Relaxed structures from a DFT study of SiMe3(NHSiMe3) adsorbed on bare Co(0001)

They can include metastable forms and reference structures, such as a clean host or a free molecule. Learned potentials proposed many of the starting structures, and made any amorphous part.

A slab (C6Co112H19NSi2, net moment 199.9 μB), relaxed in r2SCAN+rVV10 with the first 56 atoms held:
140
Lattice="13.0347 0 0 -6.5174 11.2884 0 0 0 30" pbc="T T F"
Co 3.724 0.537 5
Co 10.242 0.537 5
Co -0.466 1.344 5
Co 6.052 1.344 5
Co 1.862 2.15 5
Co 8.38 2.15 5
Co 4.19 2.957 5
Co 10.707 2.957 5
Co 0 3.763 5
Co 6.517 3.763 5
Co 2.328 4.569 5
Co 8.845 4.569 5
Co -1.862 5.375 5
Co 4.655 5.375 5
Co 0.466 6.182 5
Co 6.983 6.182 5
Co -3.724 6.988 5
Co 2.793 6.988 5
Co -1.397 7.794 5
Co 5.121 7.794 5
Co 0.931 8.601 5
Co 7.448 8.601 5
Co -3.259 9.407 5
Co 3.259 9.407 5
Co -0.931 10.213 5
Co 5.586 10.213 5
Co -5.121 11.02 5
Co 1.397 11.02 5
Co 5.121 0.269 7.001
Co 11.638 0.269 7.001
Co 0.931 1.075 7.001
Co 7.448 1.075 7.001
Co 3.259 1.881 7.001
Co 9.776 1.881 7.001
Co -0.931 2.688 7.001
Co 5.586 2.688 7.001
Co 1.397 3.494 7.001
Co 7.914 3.494 7.001
Co 3.724 4.3 7.001
Co 10.242 4.3 7.001
Co -0.466 5.107 7.001
Co 6.052 5.107 7.001
Co 1.862 5.913 7.001
Co 8.38 5.913 7.001
Co -2.328 6.719 7.001
Co 4.19 6.719 7.001
Co 0 7.526 7.001
Co 6.517 7.526 7.001
Co -4.19 8.332 7.001
Co 2.328 8.332 7.001
Co -1.862 9.138 7.001
Co 4.655 9.138 7.001
Co 0.466 9.945 7.001
Co 6.983 9.945 7.001
Co -3.724 10.751 7.001
Co 2.793 10.751 7.001
Co 3.734 0.546 9.06
Co 10.249 0.543 9.064
Co 6.059 1.349 9.064
Co -0.458 1.351 9.064
Co 1.868 2.159 9.062
Co 8.388 2.156 9.059
Co 4.196 2.966 9.061
Co 10.714 2.962 9.059
Co 0.007 3.77 9.063
Co 6.523 3.768 9.058
Co 2.334 4.577 9.064
Co 8.849 4.584 9.073
Co -1.853 5.383 9.058
Co 4.661 5.384 9.06
Co 0.474 6.189 9.064
Co 6.997 6.187 9.072
Co -3.725 6.993 9.083
Co 2.8 6.995 9.065
Co -1.388 7.802 9.059
Co 5.127 7.802 9.059
Co 0.939 8.608 9.062
Co 7.458 8.609 9.063
Co -3.253 9.411 9.064
Co 3.266 9.414 9.064
Co -0.923 10.221 9.064
Co 5.592 10.22 9.061
Co -5.114 11.029 9.06
Co 1.405 11.026 9.062
Co 5.127 0.275 10.99
Co 11.639 0.273 10.99
Co 0.933 1.081 10.99
Co 7.455 1.075 10.987
Co 3.262 1.893 10.979
Co 9.781 1.883 10.988
Co -0.925 2.69 10.988
Co 5.59 2.694 10.985
Co 1.401 3.501 10.989
Co 7.916 3.485 10.977
Co 3.725 4.306 10.989
Co 10.255 4.295 10.975
Co -0.458 5.109 10.987
Co 6.045 5.109 10.977
Co 1.867 5.918 10.992
Co 8.382 5.911 11.04
Co -2.31 6.724 10.977
Co 4.193 6.724 10.99
Co 0.012 7.529 10.988
Co 6.51 7.535 10.975
Co -4.184 8.349 11.006
Co 2.334 8.336 10.991
Co -1.851 9.139 10.982
Co 4.658 9.144 10.99
Co 0.475 9.947 10.985
Co 6.98 9.95 10.979
Co -3.721 10.763 10.974
Co 2.798 10.753 10.99
H 9 5.89 13.016
H -2.464 10.859 13.239
H 0.995 0.122 13.495
H 7.317 6.011 13.65
C 8.362 5.833 13.924
H 7.704 8.689 13.933
H -1.736 7.223 14.177
H 8.448 4.812 14.303
C -2.365 10.76 14.331
N -4.498 8.684 14.512
H -1.584 10.017 14.512
C 1.185 0.186 14.575
H 4.5 0.436 14.713
H 1.482 1.216 14.788
Si -4.022 7.128 15.115
Si -4.007 10.258 15.073
H -6.278 11.279 15.085
C -2.159 7.039 15.17
H -1.823 6.052 15.499
H -1.729 7.774 15.855
H 7.215 6.81 16.794
C 8.306 6.752 16.805
C -3.805 10.257 16.934
H 8.582 5.742 17.12
H -3.028 9.563 17.264
H -3.514 11.253 17.278
H -4.734 9.985 17.439
H 8.668 7.448 17.563

A slab (C6Co112H19NSi2, net moment 199.9 μB), relaxed in r2SCAN+rVV10 with the first 56 atoms held:
140
Lattice="13.0347 0 0 -6.5174 11.2884 0 0 0 30" pbc="T T F"
Co 3.724 0.537 5
Co 10.242 0.537 5
Co -0.466 1.344 5
Co 6.052 1.344 5
Co 1.862 2.15 5
Co 8.38 2.15 5
Co 4.19 2.957 5
Co 10.707 2.957 5
Co 0 3.763 5
Co 6.517 3.763 5
Co 2.328 4.569 5
Co 8.845 4.569 5
Co -1.862 5.375 5
Co 4.655 5.375 5
Co 0.466 6.182 5
Co 6.983 6.182 5
Co -3.724 6.988 5
Co 2.793 6.988 5
Co -1.397 7.794 5
Co 5.121 7.794 5
Co 0.931 8.601 5
Co 7.448 8.601 5
Co -3.259 9.407 5
Co 3.259 9.407 5
Co -0.931 10.213 5
Co 5.586 10.213 5
Co -5.121 11.02 5
Co 1.397 11.02 5
Co 5.121 0.269 7.001
Co 11.638 0.269 7.001
Co 0.931 1.075 7.001
Co 7.448 1.075 7.001
Co 3.259 1.881 7.001
Co 9.776 1.881 7.001
Co -0.931 2.688 7.001
Co 5.586 2.688 7.001
Co 1.397 3.494 7.001
Co 7.914 3.494 7.001
Co 3.724 4.3 7.001
Co 10.242 4.3 7.001
Co -0.466 5.107 7.001
Co 6.052 5.107 7.001
Co 1.862 5.913 7.001
Co 8.38 5.913 7.001
Co -2.328 6.719 7.001
Co 4.19 6.719 7.001
Co 0 7.526 7.001
Co 6.517 7.526 7.001
Co -4.19 8.332 7.001
Co 2.328 8.332 7.001
Co -1.862 9.138 7.001
Co 4.655 9.138 7.001
Co 0.466 9.945 7.001
Co 6.983 9.945 7.001
Co -3.724 10.751 7.001
Co 2.793 10.751 7.001
Co 3.731 0.545 9.064
Co 10.25 0.544 9.065
Co -0.458 1.35 9.065
Co 6.059 1.35 9.062
Co 1.869 2.156 9.065
Co 8.387 2.157 9.059
Co 4.195 2.962 9.063
Co 10.715 2.963 9.059
Co 0.007 3.769 9.06
Co 6.522 3.768 9.058
Co 2.334 4.575 9.061
Co 8.849 4.582 9.071
Co -1.855 5.385 9.064
Co 4.662 5.382 9.06
Co 0.472 6.191 9.067
Co 6.996 6.189 9.071
Co -3.719 6.989 9.076
Co 2.801 6.995 9.06
Co -1.388 7.799 9.072
Co 5.128 7.802 9.06
Co 0.936 8.606 9.065
Co 7.454 8.61 9.058
Co -3.252 9.415 9.057
Co 3.266 9.415 9.06
Co -0.925 10.222 9.06
Co 5.593 10.221 9.064
Co -5.114 11.027 9.065
Co 1.405 11.027 9.06
Co 5.124 0.275 10.987
Co 11.643 0.272 10.992
Co 0.935 1.078 10.992
Co 7.453 1.079 10.987
Co 3.261 1.883 10.991
Co 9.782 1.883 10.989
Co -0.924 2.686 10.989
Co 5.588 2.69 10.986
Co 1.401 3.494 10.989
Co 7.915 3.486 10.975
Co 3.727 4.299 10.988
Co 10.253 4.295 10.975
Co -0.46 5.102 10.979
Co 6.044 5.107 10.978
Co 1.873 5.909 10.981
Co 8.375 5.914 11.028
Co -2.32 6.73 11.002
Co 4.194 6.724 10.985
Co 0.015 7.53 11.007
Co 6.514 7.537 10.979
Co -4.189 8.347 10.975
Co 2.341 8.34 10.979
Co 4.661 9.146 10.988
Co -1.862 9.15 10.98
Co 0.472 9.957 10.976
Co 6.986 9.95 10.989
Co -3.723 10.758 10.99
Co 2.799 10.757 10.989
H 8.652 5.379 13.034
H 0.434 7.834 13.142
H -1.318 10.193 13.641
H 7.665 6.677 13.787
H -3.078 8.071 13.926
H -1.838 4.458 13.999
C 8.236 5.766 13.986
H 0.348 6.346 14.107
C 0.417 7.434 14.172
H 7.546 5.001 14.351
N -2.537 7.493 14.56
H 1.384 7.697 14.611
C -1.092 10.024 14.701
H -0.129 10.502 14.902
C -2.176 4.609 15.031
Si -3.342 6.064 15.125
Si -1.037 8.197 15.077
H -1.857 10.538 15.287
H 10.374 3.687 15.361
H -1.286 4.75 15.651
C 9.046 6.244 16.872
C -0.786 7.902 16.907
H 8.379 7.105 16.955
H -0.739 6.838 17.15
H 8.483 5.354 17.164
H 0.159 8.348 17.228
H -1.588 8.347 17.499
H -3.181 6.376 17.595

A slab (C6Co112H19NSi2, net moment 199.9 μB), relaxed in r2SCAN+rVV10 with the first 56 atoms held:
140
Lattice="13.0347 0 0 -6.5174 11.2884 0 0 0 30" pbc="T T F"
Co 3.724 0.537 5
Co 10.242 0.537 5
Co -0.466 1.344 5
Co 6.052 1.344 5
Co 1.862 2.15 5
Co 8.38 2.15 5
Co 4.19 2.957 5
Co 10.707 2.957 5
Co 0 3.763 5
Co 6.517 3.763 5
Co 2.328 4.569 5
Co 8.845 4.569 5
Co -1.862 5.375 5
Co 4.655 5.375 5
Co 0.466 6.182 5
Co 6.983 6.182 5
Co -3.724 6.988 5
Co 2.793 6.988 5
Co -1.397 7.794 5
Co 5.121 7.794 5
Co 0.931 8.601 5
Co 7.448 8.601 5
Co -3.259 9.407 5
Co 3.259 9.407 5
Co -0.931 10.213 5
Co 5.586 10.213 5
Co -5.121 11.02 5
Co 1.397 11.02 5
Co 5.121 0.269 7.001
Co 11.638 0.269 7.001
Co 0.931 1.075 7.001
Co 7.448 1.075 7.001
Co 3.259 1.881 7.001
Co 9.776 1.881 7.001
Co -0.931 2.688 7.001
Co 5.586 2.688 7.001
Co 1.397 3.494 7.001
Co 7.914 3.494 7.001
Co 3.724 4.3 7.001
Co 10.242 4.3 7.001
Co -0.466 5.107 7.001
Co 6.052 5.107 7.001
Co 1.862 5.913 7.001
Co 8.38 5.913 7.001
Co -2.328 6.719 7.001
Co 4.19 6.719 7.001
Co 0 7.526 7.001
Co 6.517 7.526 7.001
Co -4.19 8.332 7.001
Co 2.328 8.332 7.001
Co -1.862 9.138 7.001
Co 4.655 9.138 7.001
Co 0.466 9.945 7.001
Co 6.983 9.945 7.001
Co -3.724 10.751 7.001
Co 2.793 10.751 7.001
Co 3.732 0.545 9.061
Co 10.248 0.544 9.061
Co -0.459 1.352 9.061
Co 6.059 1.352 9.065
Co 1.87 2.157 9.062
Co 8.386 2.156 9.064
Co 4.197 2.964 9.064
Co 10.714 2.963 9.059
Co 0.007 3.769 9.059
Co 6.524 3.769 9.064
Co 2.337 4.576 9.063
Co 8.851 4.574 9.058
Co -1.858 5.388 9.072
Co 4.662 5.382 9.064
Co 0.475 6.188 9.058
Co 6.989 6.188 9.057
Co -3.711 6.997 9.078
Co 2.801 6.995 9.062
Co -1.394 7.796 9.072
Co 5.127 7.8 9.06
Co 0.938 8.609 9.059
Co 7.457 8.609 9.07
Co -3.255 9.413 9.064
Co 3.264 9.415 9.06
Co -0.924 10.221 9.059
Co 5.595 10.219 9.063
Co -5.115 11.026 9.066
Co 1.403 11.028 9.065
Co 5.128 0.277 10.989
Co 11.635 0.277 10.98
Co 0.938 1.087 10.983
Co 7.452 1.079 10.992
Co 3.266 1.887 10.989
Co 9.777 1.883 10.988
Co -0.927 2.691 10.985
Co 5.591 2.692 10.992
Co 1.406 3.499 10.988
Co 7.917 3.496 10.989
Co 3.73 4.304 10.991
Co 10.243 4.293 10.977
Co -0.451 5.102 10.977
Co 6.054 5.106 10.989
Co 1.869 5.916 10.986
Co 8.374 5.908 10.974
Co -2.317 6.718 11.033
Co 4.192 6.721 10.987
Co 0.016 7.534 10.976
Co 6.516 7.523 10.98
Co -4.195 8.336 11.002
Co 2.332 8.336 10.987
Co 4.653 9.141 10.978
Co -1.854 9.154 10.976
Co 0.471 9.951 10.989
Co 6.982 9.957 10.999
Co -3.714 10.76 10.98
Co 2.795 10.755 10.989
H -2.031 7.239 13.02
H 6.598 10.332 13.196
H 5.29 7.637 13.566
H -2.712 5.721 13.71
C -2.185 6.649 13.948
H 7.99 7.051 13.884
H -2.463 9.876 14.076
H -1.19 6.394 14.318
C 6.897 10.441 14.253
H -5.154 10.917 14.265
N 8.241 7.792 14.53
C 5.326 7.858 14.641
H 6.175 11.128 14.704
H 4.445 8.462 14.87
Si -3.161 7.744 15.115
Si 6.902 8.757 15.074
C -2.441 9.467 15.092
H 5.238 6.908 15.173
H -1.402 9.469 15.431
H -2.996 10.155 15.736
C -3.028 7.023 16.835
H -3.463 6.021 16.873
C 7.017 9.031 16.921
H -1.98 6.944 17.136
H -5.109 9.567 17.203
H 6.17 9.632 17.261
H 7.001 8.086 17.468
H -3.54 7.637 17.578

A slab (C6Co112H19NSi2, net moment 199.9 μB), relaxed in r2SCAN+rVV10 with the first 56 atoms held:
140
Lattice="13.0347 0 0 -6.5174 11.2884 0 0 0 30" pbc="T T F"
Co 3.724 0.537 5
Co 10.242 0.537 5
Co -0.466 1.344 5
Co 6.052 1.344 5
Co 1.862 2.15 5
Co 8.38 2.15 5
Co 4.19 2.957 5
Co 10.707 2.957 5
Co 0 3.763 5
Co 6.517 3.763 5
Co 2.328 4.569 5
Co 8.845 4.569 5
Co -1.862 5.375 5
Co 4.655 5.375 5
Co 0.466 6.182 5
Co 6.983 6.182 5
Co -3.724 6.988 5
Co 2.793 6.988 5
Co -1.397 7.794 5
Co 5.121 7.794 5
Co 0.931 8.601 5
Co 7.448 8.601 5
Co -3.259 9.407 5
Co 3.259 9.407 5
Co -0.931 10.213 5
Co 5.586 10.213 5
Co -5.121 11.02 5
Co 1.397 11.02 5
Co 5.121 0.269 7.001
Co 11.638 0.269 7.001
Co 0.931 1.075 7.001
Co 7.448 1.075 7.001
Co 3.259 1.881 7.001
Co 9.776 1.881 7.001
Co -0.931 2.688 7.001
Co 5.586 2.688 7.001
Co 1.397 3.494 7.001
Co 7.914 3.494 7.001
Co 3.724 4.3 7.001
Co 10.242 4.3 7.001
Co -0.466 5.107 7.001
Co 6.052 5.107 7.001
Co 1.862 5.913 7.001
Co 8.38 5.913 7.001
Co -2.328 6.719 7.001
Co 4.19 6.719 7.001
Co 0 7.526 7.001
Co 6.517 7.526 7.001
Co -4.19 8.332 7.001
Co 2.328 8.332 7.001
Co -1.862 9.138 7.001
Co 4.655 9.138 7.001
Co 0.466 9.945 7.001
Co 6.983 9.945 7.001
Co -3.724 10.751 7.001
Co 2.793 10.751 7.001
Co 3.73 0.543 9.058
Co 10.251 0.543 9.059
Co -0.459 1.351 9.062
Co 6.066 1.351 9.079
Co 1.867 2.158 9.062
Co 8.381 2.151 9.074
Co 4.198 2.963 9.061
Co 10.714 2.965 9.059
Co 0.008 3.77 9.064
Co 6.522 3.77 9.062
Co 2.333 4.576 9.062
Co 8.852 4.577 9.059
Co -1.855 5.383 9.064
Co 4.661 5.384 9.061
Co 0.472 6.189 9.061
Co 6.99 6.19 9.062
Co -3.717 6.995 9.064
Co 2.8 6.995 9.063
Co -1.39 7.8 9.063
Co 5.128 7.801 9.065
Co 0.939 8.607 9.06
Co 7.455 8.607 9.064
Co -3.253 9.413 9.064
Co 3.266 9.413 9.06
Co -0.925 10.218 9.059
Co 5.594 10.219 9.063
Co -5.115 11.026 9.063
Co 1.401 11.033 9.074
Co 5.116 0.266 10.976
Co 11.644 0.272 10.986
Co 0.931 1.077 10.984
Co 7.456 1.076 11.041
Co 3.26 1.88 10.978
Co 9.792 1.889 10.975
Co -0.926 2.692 10.987
Co 5.58 2.701 10.992
Co 1.398 3.499 10.99
Co 7.921 3.512 10.976
Co 3.726 4.312 10.981
Co 10.247 4.306 10.988
Co -0.463 5.113 10.988
Co 6.057 5.116 10.984
Co 1.865 5.921 10.983
Co 8.383 5.922 10.988
Co -2.324 6.723 10.991
Co 4.194 6.725 10.991
Co 0.003 7.526 10.988
Co 6.522 7.53 10.991
Co -4.187 8.335 10.99
Co 2.333 8.335 10.989
Co -1.86 9.137 10.986
Co 4.663 9.139 10.99
Co 0.468 9.936 10.979
Co 6.986 9.947 10.99
Co 2.807 10.746 10.979
Co -3.725 10.75 10.988
H 7.705 1.583 12.97
H 2.629 3.567 13.27
H 3.581 0.628 13.605
H 6.662 0.345 13.765
H 8.068 4.286 13.818
C 7.461 1.072 13.928
H 5.34 3.818 14.015
H 8.366 0.547 14.245
C 2.527 3.63 14.364
H 1.502 3.337 14.607
H 2.656 4.679 14.643
C 3.504 0.738 14.695
N 5.356 3.049 14.677
C 8.153 3.873 14.831
H 2.515 0.377 14.994
H 9.186 3.534 14.952
H 4.247 0.071 15.142
Si 6.939 2.478 15.072
Si 3.78 2.52 15.192
H 7.978 4.69 15.534
C 6.976 1.817 16.818
H 6.319 0.953 16.942
C 3.569 2.663 17.045
H 7.99 1.49 17.065
H 2.532 2.447 17.317
H 3.799 3.674 17.389
H 6.678 2.576 17.543
H 4.203 1.968 17.596

A slab (C6Co112H19NSi2, net moment 200 μB), relaxed in r2SCAN+rVV10 with the first 56 atoms held:
140
Lattice="13.0347 0 0 -6.5174 11.2884 0 0 0 30" pbc="T T F"
Co 3.724 0.537 5
Co 10.242 0.537 5
Co -0.466 1.344 5
Co 6.052 1.344 5
Co 1.862 2.15 5
Co 8.38 2.15 5
Co 4.19 2.957 5
Co 10.707 2.957 5
Co 0 3.763 5
Co 6.517 3.763 5
Co 2.328 4.569 5
Co 8.845 4.569 5
Co -1.862 5.375 5
Co 4.655 5.375 5
Co 0.466 6.182 5
Co 6.983 6.182 5
Co -3.724 6.988 5
Co 2.793 6.988 5
Co -1.397 7.794 5
Co 5.121 7.794 5
Co 0.931 8.601 5
Co 7.448 8.601 5
Co -3.259 9.407 5
Co 3.259 9.407 5
Co -0.931 10.213 5
Co 5.586 10.213 5
Co -5.121 11.02 5
Co 1.397 11.02 5
Co 5.121 0.269 7.001
Co 11.638 0.269 7.001
Co 0.931 1.075 7.001
Co 7.448 1.075 7.001
Co 3.259 1.881 7.001
Co 9.776 1.881 7.001
Co -0.931 2.688 7.001
Co 5.586 2.688 7.001
Co 1.397 3.494 7.001
Co 7.914 3.494 7.001
Co 3.724 4.3 7.001
Co 10.242 4.3 7.001
Co -0.466 5.107 7.001
Co 6.052 5.107 7.001
Co 1.862 5.913 7.001
Co 8.38 5.913 7.001
Co -2.328 6.719 7.001
Co 4.19 6.719 7.001
Co 0 7.526 7.001
Co 6.517 7.526 7.001
Co -4.19 8.332 7.001
Co 2.328 8.332 7.001
Co -1.862 9.138 7.001
Co 4.655 9.138 7.001
Co 0.466 9.945 7.001
Co 6.983 9.945 7.001
Co -3.724 10.751 7.001
Co 2.793 10.751 7.001
Co 8.382 2.155 9.05
Co 4.195 2.971 9.05
Co -3.253 9.407 9.049
Co 3.76 0.536 9.096
Co 10.252 0.545 9.058
Co 6.044 1.333 9.106
Co -0.458 1.353 9.059
Co 1.868 2.155 9.05
Co 10.711 2.972 9.07
Co 0.004 3.779 9.072
Co 6.524 3.768 9.052
Co 2.333 4.578 9.059
Co 8.863 4.574 9.07
Co -1.854 5.38 9.084
Co 4.661 5.388 9.059
Co 0.464 6.184 9.074
Co 6.992 6.19 9.053
Co -3.707 6.989 9.073
Co 2.798 6.997 9.056
Co -1.396 7.793 9.063
Co 5.126 7.803 9.063
Co 0.932 8.61 9.051
Co 7.455 8.606 9.058
Co 3.268 9.416 9.059
Co -0.933 10.239 9.095
Co 5.595 10.221 9.064
Co -5.11 11.028 9.056
Co 1.402 11.025 9.064
Co 11.642 0.269 10.989
Co 0.945 1.075 10.989
Co 7.47 1.088 10.983
Co 3.249 1.9 10.958
Co 9.787 1.887 10.972
Co -0.914 2.664 10.972
Co 5.585 2.711 10.976
Co 1.398 3.501 10.98
Co 7.92 3.502 10.968
Co 3.722 4.314 10.977
Co 6.055 5.119 10.975
Co 1.867 5.921 10.982
Co 8.356 5.925 10.97
Co 4.195 6.726 10.986
Co 6.518 7.539 10.986
Co 0.012 7.558 10.967
Co -4.182 8.338 10.975
Co 2.342 8.333 10.973
Co -1.868 9.144 11.007
Co 4.66 9.143 10.99
Co 0.469 9.948 10.993
Co 6.983 9.949 10.985
Co -3.732 10.741 10.964
Co 2.801 10.752 10.979
Co 10.241 4.299 11.05
Co -0.452 5.112 11.053
Co -2.321 6.74 11.05
Co 5.125 0.297 11.243
C -1.856 5.368 12.68
H -2.521 4.593 13.108
H -0.85 5.169 13.101
H -2.187 6.328 13.118
Si -1.591 9.81 13.202
N 4.91 0.324 13.359
H 3.929 0.608 13.414
H 7.965 1.458 13.397
H 5.631 3.517 13.392
H 0.889 9.5 13.607
H -3.981 9.738 13.927
H -0.052 8.077 14.015
C -0.045 9.17 14.07
H -3.219 8.174 14.173
C 5.225 3.084 14.315
H 4.136 3.18 14.265
C -3.056 9.252 14.251
C 7.615 1.181 14.4
H 8.003 0.188 14.627
Si 5.769 1.32 14.56
H 8.077 1.888 15.096
H 5.577 3.709 15.141
H -0.031 9.455 15.127
H -2.877 9.5 15.303
C 5.217 0.769 16.262
H 4.132 0.844 16.365
H -1.015 11.028 16.485
H 5.664 1.409 17.028

The free adsorbate (C6H19NSi2), relaxed in r2SCAN+rVV10:
28
C6H19NSi2
Si 1.577 0.092 -0.162
C 1.977 -1.223 -1.432
H 1.945 -0.814 -2.445
H 2.975 -1.64 -1.273
H 1.263 -2.048 -1.389
C 2.826 1.475 -0.303
H 2.775 1.956 -1.284
H 3.844 1.1 -0.18
H 2.658 2.243 0.455
C 1.657 -0.686 1.537
H 0.917 -1.481 1.657
H 1.48 0.053 2.321
H 2.639 -1.132 1.709
C -2.817 1.176 -0.983
Si -1.574 0.195 0.01
C -1.716 -1.626 -0.396
C -1.928 0.419 1.834
N 0.004 0.774 -0.411
H -2.742 2.245 -0.768
H -3.838 0.869 -0.746
H -2.668 1.038 -2.056
H -1.569 -1.806 -1.463
H -0.978 -2.222 0.145
H -2.703 -2.009 -0.123
H -2.933 0.072 2.089
H -1.855 1.471 2.121
H -1.22 -0.139 2.449
H 0.004 1.651 -0.914

A slab (C6Co112H19NSi2, net moment 186.6 μB), relaxed in rev-vdW-DF2 with the first 56 atoms held:
140
Lattice="13.0856 0 0 -6.5428 11.3324 0 0 0 30.117" pbc="T T F"
Co 3.738 0.539 5.019
Co 10.282 0.539 5.019
Co -0.468 1.349 5.019
Co 6.076 1.349 5.019
Co 1.869 2.158 5.019
Co 8.413 2.158 5.019
Co 4.206 2.969 5.019
Co 10.749 2.969 5.019
Co 0 3.778 5.019
Co 6.542 3.778 5.019
Co 2.337 4.587 5.019
Co 8.879 4.587 5.019
Co -1.869 5.396 5.019
Co 4.673 5.396 5.019
Co 0.468 6.206 5.019
Co 7.01 6.206 5.019
Co -3.739 7.015 5.019
Co 2.804 7.015 5.019
Co -1.402 7.824 5.019
Co 5.141 7.824 5.019
Co 0.935 8.634 5.019
Co 7.477 8.634 5.019
Co -3.272 9.444 5.019
Co 3.272 9.444 5.019
Co -0.935 10.253 5.019
Co 5.608 10.253 5.019
Co -5.141 11.063 5.019
Co 1.402 11.063 5.019
Co 5.141 0.27 7.028
Co 11.683 0.27 7.028
Co 0.935 1.079 7.028
Co 7.477 1.079 7.028
Co 3.272 1.888 7.028
Co 9.814 1.888 7.028
Co -0.935 2.698 7.028
Co 5.608 2.698 7.028
Co 1.402 3.508 7.028
Co 7.945 3.508 7.028
Co 3.738 4.317 7.028
Co 10.282 4.317 7.028
Co -0.468 5.127 7.028
Co 6.076 5.127 7.028
Co 1.869 5.936 7.028
Co 8.413 5.936 7.028
Co -2.337 6.745 7.028
Co 4.206 6.745 7.028
Co 0 7.555 7.028
Co 6.542 7.555 7.028
Co -4.206 8.364 7.028
Co 2.337 8.364 7.028
Co -1.869 9.174 7.028
Co 4.673 9.174 7.028
Co 0.468 9.984 7.028
Co 7.01 9.984 7.028
Co -3.739 10.793 7.028
Co 2.804 10.793 7.028
Co 3.746 0.54 9.074
Co 10.29 0.54 9.074
Co -0.46 1.35 9.075
Co 6.086 1.35 9.082
Co 1.875 2.16 9.075
Co 8.417 2.157 9.08
Co 4.215 2.969 9.074
Co 10.757 2.97 9.075
Co 0.008 3.779 9.078
Co 6.549 3.778 9.075
Co 2.343 4.588 9.074
Co 8.888 4.589 9.074
Co -1.862 5.398 9.077
Co 4.681 5.399 9.075
Co 0.475 6.207 9.075
Co 7.018 6.208 9.075
Co -3.731 7.017 9.077
Co 2.812 7.017 9.076
Co -1.395 7.825 9.076
Co 5.148 7.826 9.077
Co 0.943 8.635 9.076
Co 7.485 8.635 9.077
Co -3.264 9.444 9.077
Co 3.279 9.445 9.076
Co -0.927 10.253 9.074
Co 5.616 10.254 9.076
Co -5.134 11.063 9.076
Co 1.408 11.067 9.081
Co 5.141 0.267 11.011
Co 11.691 0.272 11.019
Co 0.938 1.08 11.017
Co 7.485 1.081 11.042
Co 3.277 1.888 11.011
Co 9.829 1.893 11.011
Co -0.928 2.701 11.02
Co 5.607 2.708 11.021
Co 1.408 3.511 11.021
Co 7.954 3.52 11.01
Co 3.746 4.325 11.014
Co 10.29 4.321 11.019
Co -0.461 5.13 11.02
Co 6.082 5.133 11.017
Co 1.876 5.941 11.016
Co 8.419 5.942 11.02
Co -2.33 6.748 11.022
Co 4.214 6.748 11.022
Co 0.006 7.555 11.021
Co 6.55 7.557 11.022
Co -4.2 8.367 11.022
Co 2.345 8.366 11.021
Co -1.863 9.173 11.019
Co 4.682 9.175 11.021
Co 0.473 9.977 11.015
Co 7.016 9.985 11.021
Co -3.735 10.793 11.021
Co 2.817 10.79 11.015
H 7.458 1.526 13.106
H 2.505 3.517 13.384
H 3.603 0.606 13.733
H 7.941 4.394 13.785
H 5.218 3.867 14.112
H 6.73 0.316 14.211
C 7.436 1.158 14.161
H 8.447 0.795 14.404
C 2.403 3.576 14.485
H 1.386 3.233 14.737
C 3.508 0.718 14.829
N 5.27 3.125 14.814
C 8.045 4.07 14.837
H 2.485 4.637 14.769
H 9.1 3.791 14.988
H 2.523 0.32 15.123
Si 6.895 2.636 15.208
H 4.277 0.079 15.293
Si 3.709 2.521 15.325
H 7.825 4.941 15.474
C 7.011 2.116 17.009
H 6.399 1.226 17.22
C 3.49 2.661 17.188
H 8.054 1.86 17.252
H 2.463 2.374 17.466
H 3.655 3.695 17.527
H 4.177 2.008 17.743
H 6.689 2.92 17.686
